Relaxed structures from a DFT study of these cases:
- an O vacancy with 2 N in place of 2 O beside it near the interface of amorphous HfO2 on amorphous In2O3
- an O vacancy near the interface of amorphous HfO2 on amorphous In2O3

They can include metastable forms and reference structures, such as a clean host or a free molecule. Learned potentials proposed many of the starting structures, and made any amorphous part.

A periodic cell (Hf40In52N2O155, charge +1, net moment 1 μB), relaxed in r2SCAN:
249
Lattice="11 0 0 0 11 0 0 0 26.2338" pbc="T T T"
O 10.884 9.499 0.011
Hf 7.721 8.15 0.217
Hf 5.591 5.478 0.329
O 9.529 7.162 0.275
O 5.84 9.473 0.264
O 10.988 4.585 0.405
O 3.902 6.449 0.525
In 9.838 0.24 0.64
O 1.066 0.84 0.573
In 1.812 5.701 0.557
O 7.729 0.887 0.751
O 2.716 3.686 0.997
O 2.793 9.676 1.122
In 5.726 0.342 1.396
In 0.757 2.92 1.412
In 4.319 8.29 1.407
O 3.778 1.275 1.597
O 6.514 7.191 1.655
O 8.661 9.352 1.673
O 9.903 2 1.896
In 10.716 8.323 1.895
In 7.917 2.86 2.037
O 5.577 4.608 2.11
O 1.505 7.24 2.075
In 2.119 0.153 2.452
O 6.087 2.017 2.653
In 4.182 3.071 2.698
O 0.98 4.752 2.904
O 8.206 4.684 3.124
O 0.192 10.187 3.052
O 5.619 10.154 3.24
O 1.362 1.952 3.294
In 7.496 9.159 3.347
O 4.266 7.475 3.393
In 6.426 5.969 3.473
In 10.125 5.361 3.609
In 2.354 6.428 3.778
O 10.016 7.482 3.767
In 10.286 1.436 3.923
O 8.244 1.96 4.08
O 3.488 4.505 4.169
O 7.148 7.576 4.541
O 2.663 10.543 4.506
In 6.325 0.932 4.562
O 4.317 1.984 4.661
In 1.566 3.599 4.652
O 10.418 3.426 4.802
In 4.219 9.039 4.838
In 0.756 9.55 5.007
O 7.873 10.414 4.954
O 2.215 8.031 5.267
In 8.216 3.614 5.402
O 6.348 5.017 5.423
O 9.184 5.484 5.648
O 1.273 5.58 5.568
O 10.717 0.453 5.691
In 8.927 7.509 5.721
In 4.762 3.692 5.83
In 3.172 0.856 6.135
O 6.663 2.386 6.206
O 5.079 10.697 6.2
O 1.834 2.565 6.449
O 10.355 8.888 6.489
O 4.579 7.902 6.615
In 8.99 10.556 6.658
In 10.729 4.88 6.934
In 2.575 6.727 6.991
O 4.111 5.171 7.246
In 5.96 6.323 7.159
O 7.542 7.825 7.269
O 9.656 3.059 7.441
In 0.316 1.577 7.522
O 4.194 2.33 7.523
O 1.864 10.903 7.631
In 5.965 1.268 7.816
In 5.702 9.274 7.896
O 7.396 10.713 8.055
O 1.471 4.996 8.156
O 10.007 6.411 8.216
O 10.112 0.096 8.412
In 2.902 3.618 8.519
O 7.243 5.031 8.549
O 1.673 7.674 8.61
In 0.374 9.283 8.589
O 4.674 10.903 9.039
O 5.777 7.559 9.106
In 8.241 7.058 9.158
In 8.673 3.443 9.28
O 1.454 2.188 9.372
In 2.647 0.374 9.61
O 6.613 2.282 9.554
In 0.551 6.075 9.667
O 9.578 8.812 9.709
In 5.965 4.272 10.007
In 8.633 10.771 9.978
O 10.264 4.437 10.121
O 4.005 4.374 10.15
O 1.373 9.976 10.45
O 9.28 1.825 10.633
O 6.723 10.047 10.756
In 5.56 0.781 10.875
In 0.279 2.898 11.084
In 5.866 8.126 11.167
O 3.598 1.253 11.302
N 7.789 7.162 11.26
O 7.489 4.224 11.392
O 0.456 7.127 11.445
N 3.803 7.376 11.421
O 1.607 4.657 11.508
In 9.607 8.228 11.829
In 1.992 8.564 11.839
In 3.519 5.343 12.005
O 9.031 10.299 12.064
In 8.231 2.565 12.429
O 6.68 1.182 12.533
O 0.929 1.63 12.72
In 7.87 5.753 12.848
O 10.14 3.738 12.895
O 4.511 3.759 13.028
In 0.255 5.507 12.965
In 3.029 2.284 13.051
O 5.812 8.82 13.213
O 0.2 9.036 13.272
In 7.252 10.303 13.303
In 10.521 10.998 13.298
O 9.589 6.795 13.492
O 3.105 9.042 13.532
O 9.273 1.575 14.009
O 4.002 6.092 14.14
O 7.252 3.558 14.189
O 1.624 3.93 14.183
O 6.67 6.084 14.501
O 3.673 1.044 14.577
Hf 0.121 2.664 14.605
O 0.841 6.451 14.75
Hf 4.56 8.127 14.711
O 8.771 9.312 14.708
Hf 5.417 4.348 14.809
In 2.274 10.448 14.801
O 0.526 0.561 15.109
Hf 10.483 8.056 15.13
O 6.935 0.397 15.178
Hf 2.467 5.538 15.543
Hf 7.967 2.242 15.633
O 9.706 3.664 15.666
O 1.237 8.86 15.715
O 6.2 8.452 15.846
O 3.618 3.868 15.893
O 3.903 9.783 16.035
Hf 4.952 0.647 16.19
O 5.926 2.64 16.245
O 9.252 6.554 16.26
O 3.379 7.207 16.329
Hf 7.187 6.875 16.434
Hf 8.121 10.11 16.514
O 9.172 0.874 16.597
O 0.917 2.458 16.582
O 5.744 5.383 16.669
O 10.096 9.43 16.925
Hf 9.411 4.769 17.304
Hf 0.118 0.771 17.401
O 1.776 5.072 17.374
Hf 2.292 8.538 17.391
O 8.059 3.255 17.493
O 6.263 10.737 17.481
O 3.694 1.195 17.62
Hf 2.587 3.132 17.649
O 7.87 8.387 17.751
O 1.57 10.436 17.864
Hf 6.261 4.02 18
O 0.686 7.5 18.122
O 7.661 5.65 18.237
O 4.414 3.489 18.539
O 10.635 4.469 18.786
Hf 9.948 8.634 18.822
O 8.495 10.396 18.819
O 1.523 1.692 18.936
O 10.113 1.559 19.044
Hf 6.586 9.688 19.127
O 3.203 9.057 19.192
Hf 2.952 0.167 19.375
Hf 1.231 5.841 19.378
O 5.86 7.849 19.368
O 2.148 3.904 19.636
O 3.169 6.285 19.574
O 9.077 7.201 19.901
O 4.984 10.731 19.914
Hf 0.26 2.937 20.136
O 6.158 4.478 20.078
Hf 7.164 6.413 20.22
O 10.524 9.912 20.249
Hf 8.959 0.609 20.432
Hf 4.112 3.683 20.521
Hf 4.05 7.685 20.514
O 7.224 1.804 20.597
O 0.526 7.432 20.643
O 3.694 1.718 20.771
O 7.205 10.244 21.059
O 0.308 4.918 21.183
O 1.953 10.758 21.203
O 9.6 2.493 21.344
O 8.452 5.138 21.29
Hf 5.644 0.785 21.541
O 5.5 6.659 21.508
Hf 0.87 9.106 21.733
Hf 7.471 3.494 21.835
Hf 9.92 6.536 21.84
O 1.111 2.471 21.989
O 3.214 4.723 21.981
O 7.819 7.595 21.995
O 2.804 8.072 22.045
O 5.392 2.861 22.149
O 9.342 0.124 22.376
O 10.031 8.528 22.639
O 4.273 10.935 22.731
Hf 2.486 1.067 22.824
Hf 8.063 9.559 22.884
Hf 1.337 4.447 23.021
O 6.482 4.787 23.203
O 0.667 6.462 23.207
Hf 10.246 1.784 23.291
Hf 6.506 6.807 23.384
O 6.801 0.328 23.518
O 8.228 2.781 23.522
Hf 4.46 4.4 23.616
O 6.174 8.838 23.636
O 0.827 0.596 23.82
O 3.01 2.823 23.816
O 1.175 9.04 23.82
O 9.226 6.283 23.897
O 10.773 3.654 24.003
O 4.58 6.437 23.965
Hf 2.643 7.313 24.007
O 2.514 5.231 24.511
Hf 5.041 10.306 24.537
Hf 10.486 7.875 24.687
O 8.594 9.012 24.801
O 3.149 0.429 24.87
O 3.542 8.912 24.92
O 9.371 1.121 25.028
Hf 7.443 1.768 25.103
In 9.407 4.739 25.315
O 6.903 6.562 25.425
O 4.99 3.881 25.512
O 5.495 1.127 25.588
O 1.294 7.38 25.607
Hf 1.794 10.087 25.563
In 3.549 2.244 25.879
O 7.838 3.608 26.193

A periodic cell (Hf40In52N2O155, charge +1, net moment 1 μB), relaxed in r2SCAN:
249
Lattice="11 0 0 0 11 0 0 0 26.2338" pbc="T T T"
O 10.844 9.491 0.037
Hf 5.585 5.451 0.302
O 9.511 7.149 0.289
Hf 7.702 8.119 0.259
O 5.794 9.443 0.299
O 10.971 4.53 0.397
In 1.788 5.642 0.512
O 3.871 6.376 0.501
O 1.021 0.859 0.565
In 9.814 0.232 0.654
O 7.713 0.837 0.769
O 2.703 3.646 1.022
O 2.692 9.697 1.101
In 4.182 8.272 1.262
In 5.711 0.305 1.44
In 0.718 2.893 1.439
O 3.771 1.262 1.637
O 6.492 7.1 1.61
O 8.615 9.25 1.792
In 10.704 8.297 1.923
O 9.866 1.938 1.974
In 7.894 2.818 2.029
O 1.475 7.187 2.014
O 5.615 4.531 2.066
In 2.073 0.17 2.435
O 6.08 1.974 2.703
In 4.191 3.095 2.723
O 8.389 4.755 2.683
O 1.001 4.688 2.909
O 0.197 10.154 3.086
O 1.297 1.917 3.321
In 6.71 5.846 3.304
O 4.145 7.627 3.264
O 5.633 10.206 3.35
In 7.494 9.177 3.517
In 10.148 5.259 3.596
In 2.345 6.471 3.736
O 10.227 7.404 3.865
In 10.22 1.431 4.019
O 8.201 2.106 4.172
O 3.479 4.636 4.21
O 7.307 7.431 4.53
In 1.636 3.561 4.631
O 2.644 10.66 4.559
In 6.284 1.033 4.656
O 4.213 2.179 4.707
In 4.165 9.165 4.683
O 10.485 3.382 4.917
In 0.817 9.63 5.037
O 7.858 10.525 5.013
O 6.383 4.992 5.239
O 2.279 8.043 5.288
O 9.128 5.362 5.529
O 1.234 5.572 5.57
In 8.253 3.513 5.711
O 10.568 0.412 5.785
In 4.73 3.893 5.918
In 9.503 7.321 5.884
In 3.112 1.028 6.205
O 5.031 0.049 6.289
O 6.53 2.528 6.285
In 6.361 6.774 6.379
O 4.917 8.267 6.392
O 1.618 2.553 6.485
O 10.629 8.928 6.603
In 8.891 10.292 6.782
In 10.834 4.595 6.894
In 2.49 6.664 6.937
O 7.95 8.132 7.086
O 4.388 5.673 7.193
In 0.137 1.506 7.596
O 4.06 2.604 7.574
O 9.479 3.077 7.601
O 1.829 10.96 7.707
O 10.035 6.321 7.824
In 5.865 1.516 7.936
In 5.583 9.594 7.86
O 7.317 10.837 8.083
O 1.56 4.985 8.219
O 7.172 5.412 8.498
O 1.822 7.691 8.592
In 0.545 9.359 8.594
O 10.006 10.962 8.581
In 2.796 3.542 8.99
In 8.313 7.199 8.986
O 6.066 7.917 8.99
O 4.622 0.098 9.11
In 5.166 5.956 9.199
O 1.273 2.13 9.433
In 8.355 3.832 9.527
In 0.408 6.29 9.493
O 6.88 2.133 9.633
In 2.61 0.414 9.708
O 10.102 8.213 9.689
In 8.38 0.296 10.011
O 4.396 4.239 10.059
O 10.25 4.656 10.136
O 1.584 9.818 10.488
O 9.264 2.105 10.743
O 6.612 10.296 10.908
In 5.501 1.162 11.002
N 4.217 7.014 10.951
In 0.176 2.982 11.118
N 7.877 7.325 11.169
In 5.923 8.313 11.166
O 3.507 1.48 11.268
O 7.52 4.532 11.466
O 0.855 6.951 11.495
In 2.531 8.245 11.463
O 1.936 4.223 11.657
In 9.999 8.286 11.775
O 9.109 10.277 11.831
In 3.847 5.174 11.943
In 8.218 2.855 12.53
O 6.779 1.355 12.571
O 0.809 1.626 12.746
In 7.882 5.984 12.917
O 10.195 3.831 12.956
In 0.445 5.48 12.981
In 2.848 2.428 13.061
O 4.591 3.613 13.118
O 5.907 8.839 13.211
In 7.284 10.408 13.2
In 10.382 0.005 13.348
O 0.24 9.116 13.337
O 9.698 6.886 13.374
O 3.188 8.848 13.356
O 9.214 1.633 14.011
O 3.976 6.021 14.111
O 7.288 3.669 14.325
O 1.58 3.945 14.289
O 3.561 1.006 14.466
O 6.554 6.201 14.486
In 2.235 10.324 14.516
Hf 0.088 2.631 14.639
O 8.799 9.46 14.584
Hf 4.642 8.063 14.664
Hf 5.4 4.331 14.84
O 0.815 6.448 14.822
O 6.876 0.388 15.144
O 0.514 0.531 15.121
Hf 10.504 8.088 15.097
Hf 2.472 5.538 15.566
Hf 7.923 2.205 15.669
O 9.682 3.606 15.719
O 1.256 8.884 15.685
O 6.289 8.496 15.817
O 3.605 3.848 15.92
O 3.904 9.745 15.853
Hf 4.869 0.6 16.098
O 5.888 2.613 16.245
O 9.159 6.502 16.187
O 3.417 7.208 16.31
Hf 7.159 6.863 16.483
Hf 8.047 10.057 16.453
O 9.136 0.811 16.581
O 0.904 2.445 16.595
O 5.73 5.365 16.693
O 10.018 9.306 16.851
Hf 9.368 4.743 17.306
Hf 0.108 0.749 17.365
O 1.795 5.062 17.396
Hf 2.28 8.53 17.355
O 6.198 10.71 17.443
O 8.027 3.216 17.533
O 3.634 1.123 17.566
Hf 2.575 3.105 17.644
O 7.837 8.36 17.774
O 1.472 10.372 17.925
Hf 6.232 3.983 18.016
O 0.683 7.484 18.094
O 7.64 5.622 18.262
O 4.404 3.393 18.557
O 10.623 4.454 18.767
Hf 9.921 8.617 18.806
O 8.472 10.38 18.79
O 1.513 1.67 18.934
O 10.098 1.532 19.025
O 3.223 9.044 19.139
Hf 6.556 9.689 19.101
Hf 2.922 0.146 19.364
Hf 1.22 5.823 19.365
O 5.842 7.843 19.366
O 2.131 3.882 19.638
O 3.155 6.267 19.585
O 9.058 7.192 19.899
O 4.959 10.727 19.914
Hf 0.236 2.914 20.116
O 6.118 4.465 20.086
Hf 7.138 6.403 20.225
O 10.471 9.889 20.256
Hf 8.943 0.58 20.416
Hf 4.082 3.652 20.526
Hf 4.028 7.685 20.503
O 7.197 1.782 20.593
O 0.501 7.421 20.621
O 3.651 1.688 20.795
O 7.184 10.221 21.051
O 0.281 4.897 21.17
O 1.922 10.727 21.194
O 9.581 2.464 21.329
O 8.43 5.117 21.283
Hf 5.624 0.76 21.543
O 5.467 6.656 21.504
Hf 0.833 9.085 21.726
Hf 7.443 3.474 21.826
Hf 9.902 6.512 21.832
O 1.078 2.443 21.984
O 3.185 4.7 21.983
O 7.795 7.567 22.004
O 2.78 8.068 22.039
O 5.365 2.836 22.151
O 9.313 0.102 22.377
O 10 8.503 22.643
O 4.246 10.907 22.737
Hf 2.469 1.051 22.811
Hf 8.036 9.536 22.884
Hf 1.306 4.422 23.007
O 6.454 4.773 23.191
O 0.664 6.447 23.172
Hf 10.219 1.763 23.28
Hf 6.46 6.796 23.38
O 6.766 0.3 23.521
O 8.193 2.73 23.499
Hf 4.432 4.371 23.61
O 6.134 8.822 23.634
O 0.811 0.574 23.828
O 2.986 2.796 23.815
O 1.142 9.021 23.819
O 9.236 6.253 23.907
O 10.735 3.637 23.988
O 4.541 6.412 23.967
Hf 2.601 7.29 23.995
O 2.476 5.202 24.508
Hf 5.013 10.291 24.542
Hf 10.446 7.85 24.692
O 8.551 8.988 24.813
O 3.134 0.417 24.874
O 9.355 1.101 25.034
O 3.502 8.883 24.961
Hf 7.425 1.73 25.098
In 9.378 4.708 25.327
O 6.891 6.548 25.406
O 4.969 3.843 25.496
Hf 1.73 10.109 25.527
O 5.483 1.086 25.619
O 1.246 7.335 25.587
In 3.54 2.22 25.896
O 7.81 3.548 26.154

A periodic cell (Hf40In52N2O155, charge +1, net moment 1 μB), relaxed in r2SCAN:
249
Lattice="11 0 0 0 11 0 0 0 26.2338" pbc="T T T"
O 10.907 9.525 0.027
O 9.544 7.179 0.245
Hf 7.731 8.237 0.211
O 5.897 9.523 0.214
Hf 5.522 5.539 0.304
O 0.05 4.628 0.399
In 9.877 0.282 0.623
O 1.103 0.857 0.583
In 1.825 5.788 0.623
O 3.9 6.57 0.625
O 7.766 0.917 0.748
O 2.755 3.742 1.009
O 2.859 9.685 1.145
In 5.764 0.386 1.372
In 0.797 2.963 1.427
O 3.806 1.313 1.596
In 4.444 8.388 1.582
O 8.689 9.352 1.696
O 6.546 7.367 1.782
O 9.938 2.037 1.886
In 10.689 8.353 1.942
In 7.959 2.906 2.034
O 5.614 4.665 2.076
O 1.469 7.278 2.165
In 2.156 0.167 2.464
O 6.122 2.055 2.645
In 4.213 3.123 2.687
O 1.015 4.763 2.928
O 8.314 4.794 2.931
O 5.609 10.096 3.114
O 0.215 10.2 3.07
O 1.385 1.963 3.297
In 7.454 9.048 3.338
In 6.569 5.927 3.455
O 4.266 7.515 3.527
In 10.165 5.352 3.668
In 2.382 6.454 3.842
O 9.99 7.481 3.825
In 10.307 1.447 3.902
O 8.275 2.039 4.088
O 3.523 4.536 4.186
In 6.332 0.922 4.508
O 2.66 10.517 4.501
O 4.298 2.009 4.609
In 1.621 3.6 4.664
O 7.136 7.526 4.676
O 10.476 3.422 4.843
O 7.909 10.436 4.812
In 4.241 9.037 4.995
In 0.786 9.546 5.024
O 6.417 4.891 5.35
O 2.259 8.034 5.399
In 8.293 3.508 5.595
O 1.296 5.572 5.611
O 10.72 0.452 5.668
O 9.195 5.431 5.703
In 4.803 3.622 5.838
In 8.963 7.461 5.799
O 5.072 10.76 6.043
In 3.171 0.855 6.093
O 6.673 2.289 6.226
O 1.855 2.548 6.463
O 10.355 8.886 6.492
In 8.986 10.551 6.556
O 4.671 7.915 6.808
In 10.781 4.81 6.983
In 6.044 6.242 6.982
In 2.619 6.686 7.069
O 4.19 5.127 7.228
O 9.629 2.991 7.439
O 7.552 7.669 7.423
In 0.316 1.533 7.51
O 4.241 2.242 7.542
O 1.815 10.855 7.57
In 5.963 1.044 7.736
O 7.384 10.459 7.878
O 10.181 6.484 8.147
O 1.57 4.952 8.184
In 5.831 9.004 8.269
O 10.06 0.063 8.381
O 7.35 4.862 8.371
In 2.993 3.549 8.556
In 0.308 9.198 8.58
O 1.731 7.668 8.688
O 4.588 10.731 8.933
In 8.426 6.856 9.18
In 8.536 3.251 9.307
O 5.702 7.01 9.288
O 1.468 2.159 9.358
In 2.59 0.294 9.528
O 6.99 1.611 9.52
In 0.637 6.022 9.693
O 9.521 8.763 9.724
O 10.203 4.404 9.922
In 6.003 4.98 9.938
In 8.524 10.761 9.869
O 4.153 4.214 10.19
O 6.587 9.64 10.335
O 1.293 9.963 10.444
In 5.537 0.478 10.749
O 9.399 1.736 10.761
In 0.214 2.953 11.008
O 3.607 1.052 11.23
O 7.402 4.014 11.174
N 7.844 6.857 11.277
In 5.938 7.879 11.331
O 1.564 4.673 11.413
O 0.438 7.136 11.437
N 3.787 7.305 11.486
In 9.556 8.197 11.822
In 1.97 8.573 11.829
In 3.501 5.249 11.953
O 8.862 10.233 12.038
In 8.007 2.361 12.312
O 6.553 0.888 12.457
O 0.926 1.789 12.671
O 9.948 3.977 12.841
In 3.094 2.132 12.915
In 8.153 5.394 12.879
In 0.313 5.564 12.978
In 10.496 0.108 13.08
O 4.393 3.729 13.079
O 5.793 8.796 13.216
O 0.151 9.143 13.222
O 9.622 6.876 13.521
O 3.059 9.105 13.515
In 7.259 10.205 13.494
O 9.243 1.636 13.904
O 7.165 3.472 14.012
O 1.488 4.086 14.21
O 4.086 6.115 14.187
O 6.899 5.963 14.501
O 3.647 1.055 14.567
Hf 0.084 2.72 14.591
O 0.945 6.621 14.665
Hf 4.466 8.173 14.739
Hf 5.401 4.402 14.788
O 8.73 9.289 14.845
In 2.202 10.492 14.8
O 0.468 0.618 14.984
Hf 10.489 8.081 15.081
O 6.94 0.466 15.201
Hf 2.457 5.581 15.544
Hf 7.951 2.331 15.586
O 9.645 3.741 15.614
O 6.118 8.415 15.822
O 1.181 8.935 15.751
O 3.586 3.912 15.886
O 3.862 9.842 16.034
Hf 4.922 0.699 16.188
O 5.915 2.726 16.195
O 9.356 6.629 16.287
O 3.326 7.274 16.328
Hf 7.229 6.922 16.357
O 0.891 2.485 16.531
O 9.168 1.022 16.563
O 5.728 5.471 16.628
Hf 8.154 10.243 16.599
O 10.155 9.725 17.065
Hf 9.409 4.826 17.301
Hf 0.091 0.789 17.407
O 1.727 5.127 17.355
Hf 2.275 8.611 17.416
O 8.025 3.332 17.458
O 6.224 10.757 17.462
O 3.704 1.277 17.615
Hf 2.56 3.181 17.633
O 7.916 8.461 17.709
O 1.635 10.523 17.842
Hf 6.236 4.115 17.97
O 7.662 5.727 18.194
O 0.67 7.579 18.151
O 4.388 3.58 18.515
O 10.615 4.513 18.793
Hf 9.949 8.693 18.835
O 8.422 10.497 18.834
O 1.513 1.75 18.919
O 10.112 1.59 19.044
Hf 6.547 9.743 19.138
O 3.206 9.104 19.215
Hf 2.949 0.228 19.385
Hf 1.212 5.896 19.394
O 5.859 7.895 19.376
O 2.131 3.962 19.625
O 3.155 6.332 19.576
O 9.073 7.245 19.9
O 4.978 10.809 19.906
O 6.151 4.547 20.049
Hf 0.256 2.985 20.136
Hf 7.164 6.468 20.218
O 10.503 9.961 20.257
Hf 8.936 0.675 20.442
Hf 4.099 3.747 20.506
Hf 4.05 7.715 20.533
O 7.21 1.861 20.597
O 0.525 7.484 20.671
O 3.682 1.784 20.762
O 7.179 10.29 21.069
O 0.305 4.978 21.187
O 1.947 10.81 21.195
O 9.594 2.552 21.33
O 8.441 5.191 21.292
O 5.51 6.707 21.538
Hf 5.636 0.844 21.552
Hf 7.465 3.545 21.835
Hf 0.87 9.161 21.753
Hf 9.903 6.594 21.855
O 1.107 2.535 21.99
O 3.21 4.779 21.98
O 7.825 7.649 21.987
O 5.382 2.926 22.135
O 2.803 8.101 22.057
O 9.329 0.182 22.373
O 10.033 8.587 22.651
O 4.265 10.982 22.726
Hf 2.477 1.114 22.836
Hf 8.058 9.614 22.885
Hf 1.322 4.502 23.037
O 6.492 4.82 23.223
Hf 10.242 1.844 23.286
O 0.621 6.5 23.256
Hf 6.564 6.831 23.416
O 6.792 0.362 23.508
O 8.213 2.786 23.49
Hf 4.458 4.444 23.609
O 6.195 8.861 23.646
O 0.814 0.644 23.791
O 3.009 2.866 23.826
O 1.19 9.081 23.83
O 9.151 6.351 23.893
O 10.744 3.723 24.002
O 4.624 6.465 24.034
Hf 2.668 7.357 24.025
O 2.527 5.285 24.503
Hf 5.059 10.343 24.534
Hf 10.5 7.931 24.697
O 8.617 9.084 24.81
O 3.147 0.455 24.877
O 3.571 8.953 24.898
O 9.39 1.166 25.02
Hf 7.466 1.82 25.11
In 9.428 4.852 25.373
O 4.979 3.929 25.511
O 6.897 6.617 25.499
O 5.51 1.181 25.579
O 1.334 7.451 25.629
Hf 1.841 10.078 25.612
In 3.552 2.271 25.885
O 7.886 3.626 26.169

A periodic cell (Hf40In52N2O155, charge +2), relaxed in r2SCAN:
249
Lattice="11 0 0 0 11 0 0 0 26.2338" pbc="T T T"
O 10.903 9.507 0.034
Hf 5.445 5.479 0.186
O 9.538 7.181 0.273
Hf 7.752 8.222 0.251
O 5.85 9.505 0.26
O 10.992 4.583 0.449
In 9.847 0.245 0.619
O 1.101 0.853 0.568
In 1.779 5.734 0.646
O 3.845 6.52 0.581
O 7.742 0.881 0.753
O 2.743 3.708 1.001
O 2.81 9.69 1.13
In 5.739 0.367 1.401
In 0.792 2.908 1.427
In 4.364 8.34 1.469
O 3.8 1.305 1.614
O 8.698 9.364 1.748
O 9.942 1.963 1.907
O 6.576 7.458 1.851
In 10.717 8.365 1.941
In 7.965 2.82 1.999
O 5.579 4.656 1.981
O 1.474 7.264 2.145
In 2.148 0.166 2.455
O 6.116 2.05 2.658
In 4.226 3.115 2.713
O 8.372 4.73 2.796
O 1.078 4.741 2.93
O 0.237 10.2 3.132
O 1.379 1.94 3.319
In 6.666 5.859 3.291
O 5.605 10.177 3.259
O 4.212 7.566 3.434
In 7.404 9.038 3.371
In 10.19 5.265 3.582
In 2.381 6.465 3.833
O 10.059 7.395 3.753
In 10.299 1.374 3.932
O 8.268 1.982 4.095
O 3.535 4.537 4.238
O 2.694 10.586 4.53
In 6.35 0.94 4.565
O 7.223 7.391 4.63
O 4.328 2.028 4.671
In 1.63 3.572 4.685
O 10.478 3.381 4.809
In 4.237 9.103 4.872
O 7.86 10.355 4.932
In 0.861 9.627 5.093
O 6.461 4.843 5.177
O 2.294 8.046 5.401
In 8.325 3.481 5.575
O 1.324 5.561 5.621
O 10.601 0.412 5.748
O 9.231 5.41 5.653
In 9.207 7.448 5.679
In 4.832 3.72 5.876
In 3.187 0.896 6.151
O 6.668 2.354 6.244
O 5.088 10.754 6.228
O 1.75 2.513 6.516
In 6.355 6.512 6.508
O 10.524 8.861 6.529
O 4.803 7.965 6.594
In 8.909 10.335 6.702
In 10.785 4.801 6.983
In 2.654 6.655 7.034
O 7.843 8.03 7.172
O 4.41 5.364 7.283
In 0.193 1.487 7.536
O 4.183 2.347 7.489
O 9.55 3.06 7.471
O 1.835 10.835 7.615
In 5.958 1.283 7.852
In 5.74 9.293 7.94
O 10.206 6.495 8.15
O 7.375 10.682 8.12
O 1.587 4.924 8.178
O 7.233 5.236 8.165
O 10.076 10.945 8.486
In 2.814 3.381 8.644
In 0.385 9.133 8.562
O 1.825 7.608 8.709
In 8.365 7.005 9.063
O 6.177 7.617 9.142
O 4.653 10.847 9.062
In 8.317 3.601 9.263
In 5.384 5.546 9.326
O 1.31 2.046 9.405
In 2.576 0.254 9.601
O 6.735 2.128 9.574
In 0.623 5.973 9.702
O 9.573 8.673 9.841
O 10.153 4.441 9.945
O 4.171 4.025 10.048
In 8.565 10.83 10.02
O 1.447 9.733 10.465
O 9.181 1.96 10.678
In 5.528 0.813 10.835
O 7.039 4.882 10.857
N 4.206 6.852 10.938
O 6.726 9.966 10.915
In 0.111 2.928 11.027
N 7.675 6.248 11.164
O 3.522 1.126 11.265
In 6.073 7.883 11.3
In 2.646 8.231 11.315
O 1.574 4.575 11.418
O 0.802 7.12 11.475
In 3.633 5.062 11.844
In 10.267 8.546 11.812
O 9.118 10.353 12.044
In 8.093 2.666 12.349
O 6.637 1.209 12.499
O 0.793 1.873 12.762
O 9.792 4.181 12.829
In 2.911 2.165 12.974
In 0.379 5.598 12.977
O 4.376 3.617 13.123
In 8.216 5.679 13.182
O 5.943 8.658 13.237
In 7.2 10.298 13.207
O 9.711 7.154 13.346
O 3.197 8.82 13.299
O 0.343 9.298 13.48
In 10.196 0.009 13.7
O 9.225 1.805 13.966
O 7.184 3.624 14.028
O 1.464 4.117 14.22
O 4.06 6.044 14.206
O 3.539 0.908 14.462
In 2.175 10.249 14.479
O 6.776 6.077 14.598
Hf 0.095 2.748 14.671
Hf 4.562 8.09 14.703
O 8.797 9.521 14.671
Hf 5.34 4.39 14.806
O 0.798 6.544 14.818
O 6.88 0.44 15.123
O 0.563 0.65 15.154
Hf 10.5 8.121 15.192
Hf 7.903 2.309 15.594
O 9.616 3.772 15.632
Hf 2.442 5.587 15.574
O 6.216 8.489 15.835
O 1.238 8.92 15.784
O 3.536 3.872 15.888
O 3.864 9.764 15.876
Hf 4.84 0.609 16.096
O 5.882 2.707 16.154
O 9.213 6.611 16.236
O 3.364 7.25 16.336
O 9.13 0.937 16.514
Hf 7.139 6.904 16.492
Hf 8.038 10.179 16.514
O 0.831 2.557 16.606
O 5.663 5.418 16.698
O 10.053 9.507 16.914
Hf 9.368 4.816 17.319
Hf 0.112 0.778 17.379
O 1.769 5.122 17.398
Hf 2.284 8.566 17.437
O 6.166 10.741 17.428
O 3.621 1.184 17.537
O 8.009 3.291 17.465
Hf 2.556 3.157 17.642
O 7.855 8.437 17.764
Hf 6.215 4.048 17.997
O 1.504 10.423 17.961
O 0.65 7.544 18.141
O 7.635 5.673 18.25
O 4.394 3.436 18.534
O 10.608 4.499 18.783
Hf 9.9 8.673 18.812
O 8.421 10.483 18.771
O 1.509 1.721 18.911
O 10.098 1.568 19.015
Hf 6.532 9.733 19.116
O 3.248 9.087 19.206
Hf 2.928 0.195 19.384
Hf 1.209 5.869 19.399
O 5.851 7.877 19.403
O 2.128 3.93 19.633
O 3.148 6.324 19.582
O 9.068 7.218 19.894
O 4.973 10.819 19.888
Hf 0.238 2.956 20.121
O 6.106 4.521 20.068
Hf 7.14 6.443 20.253
O 10.445 9.918 20.263
Hf 8.936 0.631 20.414
Hf 4.079 3.69 20.51
O 7.198 1.822 20.584
Hf 4.043 7.693 20.56
O 0.524 7.448 20.686
O 3.635 1.735 20.801
O 7.179 10.248 21.047
O 0.291 4.937 21.184
O 1.922 10.756 21.186
O 9.581 2.509 21.315
O 8.434 5.152 21.286
Hf 5.631 0.802 21.55
O 5.494 6.69 21.584
Hf 7.462 3.5 21.823
Hf 0.843 9.123 21.761
Hf 9.895 6.554 21.852
O 1.077 2.484 21.983
O 3.198 4.752 21.966
O 7.821 7.605 21.997
O 5.372 2.881 22.131
O 2.789 8.055 22.087
O 9.313 0.145 22.364
O 10.015 8.546 22.663
O 4.256 10.92 22.715
Hf 2.475 1.075 22.811
Hf 8.049 9.578 22.881
Hf 1.307 4.454 23.03
O 6.494 4.779 23.219
Hf 10.233 1.791 23.273
O 0.576 6.443 23.268
O 6.774 0.318 23.493
O 8.206 2.735 23.476
Hf 6.595 6.784 23.456
Hf 4.448 4.395 23.571
O 6.191 8.813 23.667
O 0.813 0.585 23.789
O 2.984 2.829 23.801
O 1.173 9.023 23.844
O 9.098 6.309 23.91
O 10.739 3.668 24.011
O 4.656 6.386 24.128
Hf 2.656 7.311 24.054
O 2.52 5.24 24.48
Hf 5.048 10.305 24.53
Hf 10.48 7.882 24.705
O 8.601 9.059 24.82
O 3.148 0.431 24.856
O 3.552 8.914 24.93
O 9.372 1.115 25.013
Hf 7.447 1.77 25.092
In 9.412 4.775 25.355
O 4.967 3.827 25.457
O 5.501 1.121 25.584
O 6.892 6.596 25.558
O 1.295 7.372 25.628
Hf 1.811 10.087 25.574
In 3.532 2.232 25.88
O 7.872 3.561 26.14
